Relaxed structures from a DFT study of an O vacancy near the interface of SiO2 on the polar faces of 4H-SiC

They can include metastable forms and reference structures, such as a clean host or a free molecule. Learned potentials proposed many of the starting structures, and made any amorphous part.

A reaction's end (C91H10O62Si120), relaxed in r2SCAN:
283
Lattice="11.0972 0 0 -0.4268 11.089 0 -0.8096 0.6209 25.9901" pbc="T T T"
C 4.08 4.637 0.491
C 4.963 1.635 0.633
C 3.189 7.63 0.61
C 7.984 1.052 0.72
C 1.906 2.386 0.747
C 0.994 5.311 0.712
C 6.177 6.868 0.688
C 8.297 9.034 0.69
C 10.87 0.119 0.756
C 10.035 3.062 0.773
C 7.053 3.897 0.766
C 9.206 6.077 0.796
C 0.203 8.296 0.792
C 5.324 9.82 0.773
C 2.34 10.568 0.753
Si 3.649 2.899 1.218
Si 2.774 5.858 1.157
Si 6.619 2.182 1.339
Si 5.756 5.134 1.282
Si 7.873 7.327 1.339
Si 4.895 8.089 1.321
Si 1.915 8.824 1.331
Si 7.053 10.329 1.256
Si 1.478 0.667 1.372
Si 0.627 3.587 1.369
Si 8.758 4.327 1.374
Si -0.205 6.592 1.424
Si 10.002 9.506 1.367
Si 4.056 11.048 1.354
Si 9.653 1.375 1.482
C 2.765 5.846 3.116
C 6.61 2.155 3.227
C 3.635 2.899 3.151
C 8.75 4.362 3.25
C 5.742 5.114 3.185
C 7.889 7.322 3.223
C 4.891 8.075 3.206
C 1.919 8.808 3.222
C 10.014 9.524 3.25
C 7.049 10.316 3.18
C 4.05 11.039 3.234
C 1.482 0.672 3.252
C 9.616 1.393 3.319
C 0.634 3.614 3.25
C -0.207 6.575 3.279
Si 3.198 1.181 3.849
Si 5.323 3.389 3.833
Si 2.355 4.128 3.811
Si 7.45 5.597 3.845
Si 4.461 6.343 3.815
Si 1.51 7.075 3.843
Si 6.604 8.574 3.826
Si 6.185 0.432 3.853
Si 0.223 1.899 3.911
Si 8.312 2.637 3.881
Si 10.458 4.847 3.882
Si 9.594 7.807 3.88
Si 3.62 9.309 3.857
Si 0.632 10.029 3.872
Si 8.739 10.755 3.889
C 6.177 0.418 5.748
C 5.319 3.381 5.737
C 2.351 4.125 5.728
C 7.449 5.596 5.739
C 4.461 6.344 5.722
C 1.501 7.074 5.742
C 6.597 8.566 5.729
C 3.191 1.173 5.755
C 0.208 1.898 5.788
C 8.304 2.633 5.763
C 10.45 4.85 5.763
C 9.591 7.808 5.764
C 3.615 9.305 5.754
C 0.629 10.03 5.769
C 8.731 10.756 5.772
Si 1.488 0.669 6.4
Si 9.585 1.396 6.382
Si 6.592 2.138 6.374
Si 3.619 2.893 6.384
Si 0.647 3.629 6.378
Si 8.734 4.362 6.369
Si 5.735 5.111 6.357
Si 2.769 5.844 6.379
Si -0.21 6.579 6.368
Si 7.87 7.327 6.359
Si 4.89 8.067 6.367
Si 1.914 8.799 6.387
Si 10.017 9.532 6.395
Si 7.021 10.278 6.391
Si 4.043 11.027 6.388
C 8.731 4.357 8.247
C 5.726 5.111 8.244
C -0.212 6.581 8.246
C 7.862 7.332 8.236
C 1.48 0.67 8.293
C 9.578 1.391 8.257
C 6.581 2.127 8.259
C 3.614 2.884 8.287
C 0.646 3.627 8.259
C 2.76 5.841 8.28
C 4.886 8.064 8.265
C 1.908 8.797 8.28
C 10.012 9.535 8.281
C 7.013 10.28 8.285
C 4.034 11.021 8.288
Si 6.992 3.858 8.84
Si 9.162 6.113 8.829
Si 7.873 0.918 8.916
Si 4.881 1.651 8.944
Si 1.909 2.399 8.93
Si 10.039 3.107 8.852
Si 4.032 4.606 8.923
Si 1.052 5.345 8.914
Si 6.162 6.831 8.891
Si 3.187 7.565 8.919
Si 0.198 8.3 8.904
Si 8.295 9.045 8.903
Si 5.306 9.784 8.925
Si 2.33 10.522 8.922
Si -0.664 11.266 8.91
C 10.044 3.094 10.715
C 6.977 3.846 10.693
C 9.155 6.117 10.679
C 7.871 0.921 10.828
C 1.901 2.404 10.841
C 4.029 4.603 10.835
C 1.045 5.338 10.826
C 6.155 6.827 10.791
C 3.184 7.564 10.828
C 0.188 8.292 10.796
C 8.287 9.043 10.799
C 5.298 9.782 10.834
C 2.319 10.521 10.814
C -0.674 11.272 10.804
C 4.872 1.646 10.878
Si 8.725 4.352 11.111
Si 1.464 0.67 11.428
Si 5.762 5.089 11.4
Si -0.265 6.557 11.404
Si 7.872 7.296 11.392
Si 1.889 8.795 11.434
Si 10.005 9.54 11.399
Si 7.01 10.278 11.444
Si 9.58 1.424 11.457
Si 6.598 2.161 11.46
Si 3.591 2.893 11.519
Si 0.595 3.616 11.468
Si 2.756 5.839 11.465
Si 4.888 8.058 11.475
Si 4.01 10.995 11.499
C 8.727 4.334 12.836
C 1.46 0.667 13.29
C 5.801 5.074 13.282
C -0.297 6.527 13.307
C 7.884 7.266 13.288
C 1.865 8.79 13.314
C 9.999 9.553 13.267
C 7.002 10.276 13.332
C 9.571 1.449 13.436
C 6.607 2.171 13.395
C 0.551 3.616 13.427
C 2.77 5.852 13.372
C 4.898 8.051 13.424
C 4 10.976 13.43
C 3.566 2.907 13.495
Si 7.622 5.433 13.81
Si 9.58 7.809 13.848
Si 8.342 2.875 13.894
Si 10.182 4.787 13.866
Si 4.54 6.292 13.939
Si 1.407 7.065 13.913
Si 0.596 10.032 13.902
Si 8.712 10.776 13.926
Si 6.153 0.424 13.981
Si 3.136 1.131 14.016
Si 0.209 1.861 14.017
Si 5.335 3.405 13.979
Si 6.642 8.522 13.965
Si 2.231 4.19 14.058
Si 3.537 9.213 14.071
C 8.706 4.404 15.162
H 1.245 7.136 15.36
O 9.516 7.942 15.478
O 6.039 0.434 15.599
O 5.504 3.615 15.612
O 4.781 6.154 15.569
O 6.961 8.563 15.599
O 0.622 10.175 15.552
O 8.713 10.524 15.558
O 2.901 0.983 15.652
O 0.393 1.629 15.682
O 1.964 4.491 15.67
O 3.298 8.962 15.699
Si 8.462 9.01 16.113
H 8.686 4.446 16.248
Si 1.467 0.493 16.279
Si 5.166 4.902 16.536
H 10.359 1.757 17.073
Si 2.382 5.146 17.101
O 2.455 6.758 17.106
Si 6.194 0.762 17.16
Si 3.058 8.265 17.17
O 7.401 1.822 17.317
O 3.851 4.551 17.41
O 6.24 5.268 17.681
O 8.735 8.971 17.672
O 4.847 1.448 17.761
O 4.54 8.208 17.822
O 9.971 1.541 17.934
O 6.076 10.432 17.893
O 1.068 11.396 17.892
O 2.025 9.061 18.152
O 1.468 4.625 18.327
Si 8.57 2.17 18.38
O 8.691 3.788 18.539
O 8.884 6.484 18.716
Si 5.577 9.101 18.677
Si 8.425 8.025 18.935
Si 4.472 2.207 19.147
O 6.821 8.169 19.149
Si 1.308 10.232 19.065
O 2.9 2.58 19.223
Si 5.819 5.027 19.271
O 5.397 3.48 19.441
Si 8.638 5.085 19.511
Si 1.828 3.711 19.629
H 4.777 5.945 19.723
O 8.137 1.447 19.762
O 4.793 9.577 19.989
O 0.442 3.055 20.141
O 9.316 8.635 20.121
O 7.16 5.218 20.157
O 4.834 1.166 20.32
O 2.405 10.604 20.251
Si -0.724 9.769 20.617
O 9.717 4.887 20.693
Si 3.978 10.753 20.707
O 2.426 4.602 20.875
O 9.426 11.02 21.122
Si 8.73 1.115 21.224
Si -0.564 3.618 21.292
H 1.61 1.145 21.636
O 9.512 2.454 21.724
O 1.083 6.676 21.724
O -0.05 9.066 21.939
O 7.423 0.801 22.169
H 1.141 1.204 22.205
Si 1.653 5.221 22.167
O 4.516 10.659 22.237
O 0.39 4.217 22.484
Si 0.255 7.674 22.695
Si 5.658 11.5 23.043
O 10.007 6.873 23.184
O 2.539 5.476 23.5
O 5.275 1.583 23.788
O 1.19 7.934 23.999
O 8.879 4.495 24.086
O 4.165 3.705 24.22
O 9.798 2.054 24.314
O 5.091 6.004 24.294
O 3.967 8.204 24.256
O 6.704 8.252 24.269
O 2.413 10.132 24.33
O 8.731 10.395 24.32
O 6.176 10.655 24.309
O 0.025 11.255 24.338
O 2.668 1.591 24.368
Si 9.631 5.925 24.443
Si 3.7 5.174 24.595
Si 4.131 2.203 24.73
Si 2.47 8.575 24.75
Si 5.343 7.523 24.809
Si 7.342 9.678 24.827
Si 1.529 11.335 24.904
Si 9.654 11.644 24.884
Si 8.829 3.151 25.031
O 7.474 2.163 25.31
O -0.06 5.695 25.266
O 8.584 6.794 25.338
H 1.014 3.015 25.642
H 6.271 4.503 25.661
H -0.628 8.869 25.686
H 4.478 10.452 25.671

A reaction's end (C91H10O62Si120), relaxed in r2SCAN:
283
Lattice="11.0972 0 0 -0.4268 11.089 0 -0.8096 0.6209 25.9901" pbc="T T T"
C 4.082 4.634 0.493
C 4.964 1.63 0.625
C 3.189 7.625 0.611
C 7.986 1.048 0.721
C 1.907 2.383 0.745
C 0.993 5.307 0.714
C 6.178 6.864 0.689
C 8.297 9.032 0.686
C 2.341 10.565 0.744
C 10.873 0.114 0.753
C 10.035 3.059 0.776
C 7.053 3.893 0.768
C 9.206 6.074 0.797
C 0.203 8.292 0.791
C 5.326 9.816 0.769
Si 3.65 2.894 1.214
Si 2.774 5.854 1.159
Si 6.619 2.177 1.337
Si 5.756 5.131 1.284
Si 7.872 7.325 1.338
Si 4.896 8.085 1.32
Si 1.915 8.821 1.328
Si 7.054 10.325 1.256
Si 4.057 11.044 1.348
Si 1.48 0.662 1.369
Si 0.627 3.583 1.37
Si 8.758 4.323 1.376
Si -0.206 6.588 1.425
Si 10.002 9.502 1.365
Si 9.655 1.369 1.482
C 3.634 2.894 3.149
C 2.764 5.841 3.117
C 6.608 2.15 3.226
C 5.74 5.11 3.186
C 7.888 7.318 3.224
C 4.89 8.07 3.206
C 1.918 8.804 3.22
C 10.012 9.52 3.249
C 7.047 10.311 3.18
C 4.048 11.034 3.23
C 1.482 0.667 3.251
C 9.615 1.387 3.319
C 0.633 3.608 3.252
C 8.748 4.357 3.252
C -0.209 6.571 3.28
Si 3.197 1.176 3.848
Si 5.321 3.384 3.834
Si 2.354 4.122 3.812
Si 7.449 5.593 3.846
Si 4.46 6.339 3.816
Si 1.509 7.07 3.843
Si 6.602 8.569 3.827
Si 6.183 0.427 3.852
Si 0.222 1.894 3.912
Si 8.31 2.631 3.881
Si 10.457 4.842 3.884
Si 9.592 7.803 3.88
Si 3.618 9.305 3.856
Si 0.63 10.024 3.871
Si 8.737 10.75 3.889
C 6.173 0.412 5.748
C 5.316 3.375 5.738
C 2.348 4.119 5.729
C 7.445 5.59 5.74
C 4.458 6.338 5.723
C 1.498 7.068 5.742
C 6.593 8.561 5.73
C 3.188 1.168 5.755
C 0.205 1.892 5.789
C 8.3 2.626 5.764
C 10.447 4.844 5.765
C 9.588 7.802 5.765
C 3.611 9.3 5.754
C 0.625 10.025 5.769
C 8.727 10.75 5.773
Si 1.485 0.663 6.402
Si 9.581 1.39 6.384
Si 6.588 2.132 6.376
Si 3.616 2.887 6.386
Si 0.643 3.622 6.38
Si 8.73 4.355 6.37
Si 5.731 5.105 6.359
Si 2.766 5.838 6.38
Si -0.213 6.573 6.369
Si 7.866 7.322 6.36
Si 4.886 8.062 6.368
Si 1.91 8.793 6.387
Si 10.013 9.527 6.396
Si 7.017 10.273 6.392
Si 4.039 11.021 6.389
C 8.726 4.349 8.249
C 5.721 5.104 8.246
C -0.217 6.574 8.248
C 7.856 7.325 8.238
C 1.475 0.663 8.295
C 9.572 1.384 8.259
C 6.575 2.12 8.262
C 3.609 2.877 8.29
C 0.64 3.619 8.262
C 2.755 5.833 8.282
C 4.88 8.058 8.266
C 1.902 8.791 8.28
C 10.007 9.529 8.283
C 7.008 10.274 8.287
C 4.029 11.015 8.29
Si 6.986 3.851 8.844
Si 9.156 6.105 8.829
Si 7.867 0.912 8.919
Si 4.876 1.644 8.949
Si 1.905 2.392 8.934
Si 10.033 3.099 8.856
Si 4.027 4.599 8.926
Si 1.047 5.337 8.915
Si 6.155 6.824 8.891
Si 3.18 7.558 8.92
Si 0.192 8.293 8.905
Si 8.289 9.04 8.904
Si 5.3 9.777 8.927
Si 2.326 10.515 8.924
Si -0.669 11.259 8.913
C 10.037 3.084 10.72
C 6.97 3.839 10.698
C 9.149 6.107 10.679
C 7.863 0.915 10.833
C 1.896 2.396 10.848
C 4.022 4.595 10.84
C 1.038 5.329 10.827
C 6.146 6.82 10.79
C 3.174 7.555 10.828
C 0.181 8.285 10.798
C 8.28 9.037 10.799
C 5.29 9.775 10.836
C 2.314 10.513 10.818
C -0.68 11.265 10.808
C 4.865 1.64 10.887
Si 8.718 4.343 11.116
Si 1.459 0.661 11.431
Si 5.754 5.082 11.405
Si -0.271 6.548 11.404
Si 7.864 7.288 11.387
Si 1.882 8.787 11.436
Si 9.997 9.532 11.402
Si 7.002 10.271 11.446
Si 9.571 1.414 11.462
Si 6.59 2.155 11.469
Si 3.586 2.887 11.53
Si 0.589 3.608 11.471
Si 2.747 5.831 11.468
Si 4.877 8.049 11.472
Si 4.003 10.988 11.505
C 8.718 4.324 12.841
C 1.456 0.656 13.294
C 5.792 5.069 13.289
C -0.304 6.517 13.305
C 7.874 7.257 13.278
C 1.857 8.781 13.316
C 9.991 9.542 13.272
C 6.991 10.268 13.335
C 9.56 1.435 13.444
C 6.598 2.166 13.409
C 0.541 3.605 13.43
C 2.758 5.843 13.375
C 4.881 8.041 13.417
C 3.993 10.969 13.44
C 3.56 2.903 13.516
Si 7.614 5.427 13.812
Si 9.57 7.795 13.839
Si 8.335 2.867 13.903
Si 10.175 4.779 13.87
Si 4.526 6.285 13.943
Si 1.398 7.057 13.916
Si 6.622 8.508 13.945
Si 0.589 10.021 13.908
Si 8.701 10.758 13.937
Si 6.145 0.417 13.994
Si 3.13 1.125 14.027
Si 0.2 1.847 14.01
Si 5.332 3.406 14.003
Si 2.216 4.186 14.072
Si 3.527 9.204 14.077
C 8.701 4.402 15.167
H 1.237 7.131 15.364
O 9.492 7.908 15.469
O 6.037 0.429 15.614
O 5.523 3.64 15.634
O 4.752 6.157 15.575
O 6.919 8.53 15.578
O 0.618 10.159 15.56
O 8.69 10.479 15.57
O 2.892 0.973 15.665
O 0.378 1.598 15.671
O 1.925 4.502 15.68
O 3.284 8.95 15.705
Si 8.416 8.955 16.095
Si 1.458 0.479 16.286
H 8.685 4.449 16.254
Si 5.142 4.92 16.56
H 10.354 1.965 16.924
Si 2.351 5.144 17.117
O 2.436 6.759 17.134
Si 6.219 0.774 17.171
Si 3.054 8.263 17.183
O 7.494 1.76 17.288
O 3.818 4.531 17.403
O 6.167 5.335 17.736
O 8.635 8.866 17.651
O 4.907 1.533 17.764
O 10.081 2.196 17.824
O 4.545 8.203 17.818
O 6.047 10.447 17.927
O 1.049 11.395 17.902
O 2.053 9.083 18.184
H 9.39 10.623 18.319
Si 8.58 2.296 18.359
O 1.448 4.624 18.354
H 9.772 11.245 18.427
O 8.384 3.87 18.662
Si 5.536 9.117 18.706
O 8.829 6.501 18.831
Si 8.363 8.036 18.993
Si 1.308 10.244 19.093
Si 4.472 2.249 19.157
O 2.887 2.578 19.225
O 6.771 8.212 19.243
Si 5.735 5.1 19.327
O 5.354 3.539 19.502
Si 1.81 3.701 19.65
Si 8.508 5.136 19.642
O 8.294 1.43 19.705
H 4.649 5.988 19.733
O 4.697 9.584 19.983
O 9.286 8.712 20.113
O 0.432 3.051 20.202
O 4.844 1.183 20.305
O 7.03 5.361 20.275
O 2.364 10.674 20.293
Si -0.707 9.787 20.63
Si 3.946 10.79 20.718
O 9.644 4.873 20.754
O 2.42 4.586 20.896
Si 8.767 1.12 21.216
O 9.492 11.05 21.188
Si -0.588 3.629 21.336
O 1.083 6.67 21.727
O 9.489 2.467 21.768
O -0.049 9.05 21.94
O 7.422 0.797 22.109
Si 1.651 5.219 22.182
O 4.51 10.684 22.235
O 0.374 4.236 22.515
Si 0.255 7.666 22.7
Si 5.674 11.514 23.022
O 10.003 6.868 23.186
O 2.539 5.482 23.509
O 5.302 1.603 23.776
O 1.187 7.924 24.006
O 8.873 4.492 24.09
O 4.159 3.705 24.217
O 2.686 1.576 24.338
O 9.802 2.055 24.323
O 5.096 5.999 24.298
O 3.966 8.196 24.257
O 6.701 8.255 24.269
O 2.412 10.121 24.326
O 8.741 10.39 24.32
O 6.196 10.666 24.284
O 0.032 11.265 24.32
Si 9.629 5.921 24.446
Si 3.703 5.173 24.599
Si 4.142 2.2 24.717
Si 5.345 7.52 24.81
Si 2.469 8.566 24.75
Si 7.346 9.68 24.821
Si 1.534 11.332 24.89
Si 9.662 11.642 24.879
Si 8.828 3.148 25.036
O 7.475 2.16 25.313
O -0.063 5.691 25.269
O 8.581 6.791 25.339
H 1.012 3.012 25.64
H 6.272 4.5 25.663
H -0.63 8.863 25.685
H 4.483 10.446 25.666

A reaction's end (C91H10O62Si120), relaxed in r2SCAN:
283
Lattice="11.0972 0 0 -0.4268 11.089 0 -0.8096 0.6209 25.9901" pbc="T T T"
C 4.028 4.639 0.508
C 3.144 7.633 0.634
C 7.924 1.044 0.737
C 4.881 1.648 0.673
C 0.94 5.303 0.727
C 6.126 6.865 0.702
C 8.236 9.031 0.7
C 10.82 0.116 0.772
C 1.851 2.387 0.769
C 9.979 3.053 0.783
C 7 3.891 0.777
C 9.15 6.066 0.82
C 0.152 8.29 0.804
C 5.275 9.823 0.778
C 2.282 10.56 0.765
Si 2.724 5.858 1.169
Si 3.586 2.909 1.253
Si 5.708 5.132 1.294
Si 4.851 8.091 1.333
Si 1.865 8.819 1.348
Si 7.003 10.325 1.272
Si 1.428 0.665 1.386
Si 6.56 2.179 1.35
Si 0.572 3.582 1.385
Si 8.706 4.317 1.393
Si -0.255 6.586 1.434
Si 7.822 7.323 1.351
Si 9.95 9.5 1.375
Si 4 11.045 1.366
Si 9.6 1.367 1.496
C 2.729 5.844 3.125
C 6.571 2.152 3.237
C 3.595 2.902 3.173
C 5.707 5.111 3.194
C 7.855 7.319 3.234
C 4.859 8.074 3.217
C 1.883 8.805 3.234
C 7.012 10.313 3.192
C 4.013 11.035 3.243
C 1.447 0.669 3.264
C 9.58 1.389 3.33
C 0.595 3.61 3.263
C 8.713 4.354 3.264
C -0.242 6.571 3.287
C 9.978 9.52 3.257
Si 5.289 3.387 3.844
Si 2.318 4.128 3.824
Si 4.429 6.341 3.822
Si 6.573 8.571 3.836
Si 6.151 0.429 3.861
Si 3.164 1.178 3.859
Si 0.189 1.896 3.921
Si 8.277 2.631 3.891
Si 10.425 4.843 3.892
Si 7.418 5.594 3.853
Si 1.477 7.071 3.851
Si 9.563 7.803 3.887
Si 3.587 9.306 3.865
Si 0.599 10.025 3.88
Si 8.707 10.75 3.897
C 5.302 3.378 5.744
C 2.331 4.124 5.735
C 7.432 5.593 5.745
C 4.444 6.34 5.726
C 1.484 7.071 5.746
C 6.581 8.563 5.735
C 6.16 0.415 5.753
C 3.174 1.171 5.76
C 0.19 1.895 5.795
C 8.287 2.629 5.771
C 10.433 4.847 5.77
C 9.576 7.805 5.768
C 3.598 9.301 5.759
C 0.611 10.027 5.774
C 8.715 10.753 5.777
Si 1.472 0.666 6.404
Si 9.57 1.393 6.387
Si 6.577 2.135 6.378
Si 3.603 2.891 6.386
Si 0.631 3.627 6.383
Si 8.719 4.358 6.373
Si 5.721 5.107 6.359
Si 2.754 5.841 6.381
Si -0.224 6.576 6.371
Si 7.858 7.325 6.361
Si 4.877 8.064 6.369
Si 1.899 8.796 6.388
Si 10.002 9.529 6.399
Si 7.008 10.275 6.394
Si 4.028 11.024 6.389
C 5.728 5.106 8.242
C -0.21 6.578 8.247
C 7.866 7.329 8.236
C 1.48 0.667 8.293
C 9.578 1.388 8.259
C 6.582 2.124 8.26
C 3.613 2.883 8.285
C 0.645 3.625 8.261
C 8.733 4.354 8.25
C 2.76 5.838 8.279
C 4.889 8.06 8.262
C 1.908 8.794 8.278
C 10.013 9.532 8.283
C 7.016 10.277 8.284
C 4.035 11.019 8.285
Si 6.997 3.854 8.839
Si 9.167 6.11 8.83
Si 7.877 0.914 8.916
Si 4.885 1.65 8.939
Si 1.912 2.398 8.928
Si 10.042 3.103 8.854
Si 4.036 4.604 8.918
Si 1.056 5.343 8.914
Si 6.17 6.825 8.882
Si 3.191 7.562 8.912
Si 0.201 8.297 8.903
Si 8.299 9.042 8.904
Si 5.312 9.782 8.917
Si 2.334 10.52 8.916
Si -0.662 11.263 8.911
C 10.063 3.089 10.716
C 6.999 3.842 10.69
C 9.177 6.113 10.679
C 7.89 0.918 10.825
C 1.918 2.404 10.836
C 4.049 4.603 10.826
C 1.064 5.336 10.825
C 6.184 6.818 10.773
C 3.206 7.561 10.814
C 0.206 8.289 10.793
C 8.307 9.04 10.799
C 5.322 9.78 10.819
C 2.339 10.52 10.805
C -0.657 11.269 10.803
C 4.891 1.649 10.867
Si 8.746 4.349 11.11
Si 1.484 0.669 11.417
Si 5.786 5.085 11.388
Si -0.242 6.556 11.407
Si 7.896 7.292 11.388
Si 4.924 8.047 11.441
Si 1.912 8.792 11.416
Si 10.026 9.536 11.401
Si 7.032 10.275 11.441
Si 9.599 1.421 11.457
Si 6.619 2.158 11.453
Si 3.612 2.895 11.507
Si 0.616 3.615 11.466
Si 2.778 5.839 11.457
Si 4.038 10.997 11.475
C 8.761 4.333 12.835
C 1.495 0.667 13.275
C 5.836 5.069 13.268
C -0.259 6.528 13.314
C 7.924 7.261 13.284
C 1.909 8.788 13.291
C 10.038 9.549 13.27
C 7.04 10.275 13.329
C 9.602 1.446 13.436
C 6.64 2.169 13.384
C 0.583 3.617 13.426
C 2.806 5.854 13.363
C 4.96 8.033 13.359
C 4.047 10.978 13.397
C 3.599 2.911 13.476
Si 7.655 5.431 13.805
Si 8.374 2.873 13.89
Si 10.215 4.787 13.867
Si 4.581 6.289 13.914
Si 1.45 7.07 13.91
Si 9.617 7.806 13.855
Si 0.645 10.03 13.887
Si 8.75 10.771 13.932
Si 6.193 0.424 13.977
Si 3.18 1.133 13.977
Si 0.242 1.861 14.008
Si 5.369 3.402 13.963
Si 6.685 8.519 13.95
Si 3.616 9.199 13.973
Si 2.266 4.194 14.055
C 8.734 4.401 15.16
H 1.309 7.157 15.361
O 4.824 6.147 15.549
O 9.55 7.937 15.486
O 0.705 10.175 15.536
O 6.089 0.448 15.597
O 2.966 1.003 15.609
O 5.548 3.61 15.594
O 7 8.562 15.585
O 3.527 8.858 15.569
O 8.752 10.516 15.564
O 0.434 1.627 15.671
O 2.007 4.514 15.668
Si 8.495 9.003 16.125
Si 1.538 0.512 16.233
H 8.711 4.441 16.247
Si 5.216 4.894 16.52
Si 3.383 8.194 17.037
Si 2.442 5.16 17.101
O 2.579 6.779 17.116
Si 6.216 0.784 17.162
H 10.373 1.735 17.153
O 7.431 1.834 17.353
O 3.903 4.535 17.396
O 4.864 1.5 17.723
O 6.29 5.255 17.667
O 4.843 8.071 17.719
O 8.759 8.97 17.688
O 1.191 11.433 17.837
O 2.609 9.28 17.915
O 6.085 10.459 17.914
O 9.985 1.543 18.017
O 1.513 4.655 18.325
Si 8.581 2.193 18.435
O 8.722 3.818 18.565
Si 5.653 9.091 18.681
O 8.963 6.548 18.811
Si 1.626 10.172 18.809
Si 8.483 8.088 19.006
Si 4.505 2.229 19.132
H 0.475 9.341 19.116
O 2.949 2.648 19.274
Si 5.855 5.03 19.257
O 6.894 8.231 19.259
O 5.458 3.477 19.449
Si 8.671 5.12 19.539
Si 1.851 3.764 19.654
H 4.796 5.937 19.689
O 8.116 1.492 19.824
O 4.759 9.523 19.942
O 4.869 1.132 20.248
O 0.485 3.071 20.182
O 7.182 5.254 20.156
O 9.302 8.764 20.201
O 2.411 10.6 20.191
H -0.261 10.865 20.454
O 9.731 4.886 20.727
Si 3.98 10.736 20.654
O 2.389 4.72 20.88
Si 9.929 9.937 21.117
Si -0.548 3.619 21.319
Si 8.48 1.257 21.377
O 8.727 10.893 21.649
O 9.53 2.448 21.746
O 0.989 6.76 21.782
O 7.109 1.25 22.247
Si 1.604 5.303 22.183
O -0.339 9.11 22.246
O 4.469 10.675 22.201
O 0.389 4.243 22.51
Si 0.131 7.681 22.81
Si 5.517 11.564 23.08
O 9.915 6.805 23.222
O 2.501 5.547 23.51
O 5.078 1.485 23.95
O 8.798 4.454 24.096
O 1.105 7.924 24.089
O 4.06 3.704 24.224
O 6.175 10.658 24.227
O 9.715 2.022 24.324
O 5.044 5.994 24.315
O 3.905 8.197 24.275
O 6.644 8.244 24.287
O 2.356 10.136 24.339
O -0.043 11.232 24.338
O 2.512 1.629 24.408
O 8.701 10.349 24.382
Si 9.551 5.87 24.481
Si 3.64 5.186 24.608
Si 3.971 2.227 24.801
Si 5.286 7.516 24.826
Si 2.413 8.579 24.779
Si 7.284 9.671 24.831
Si 1.45 11.325 24.916
Si 9.597 11.623 24.905
Si 8.755 3.12 25.048
O 7.397 2.149 25.328
O -0.128 5.659 25.288
O 8.507 6.753 25.362
H 0.966 3.019 25.664
H 6.225 4.498 25.673
H -0.673 8.866 25.699
H 4.436 10.461 25.675
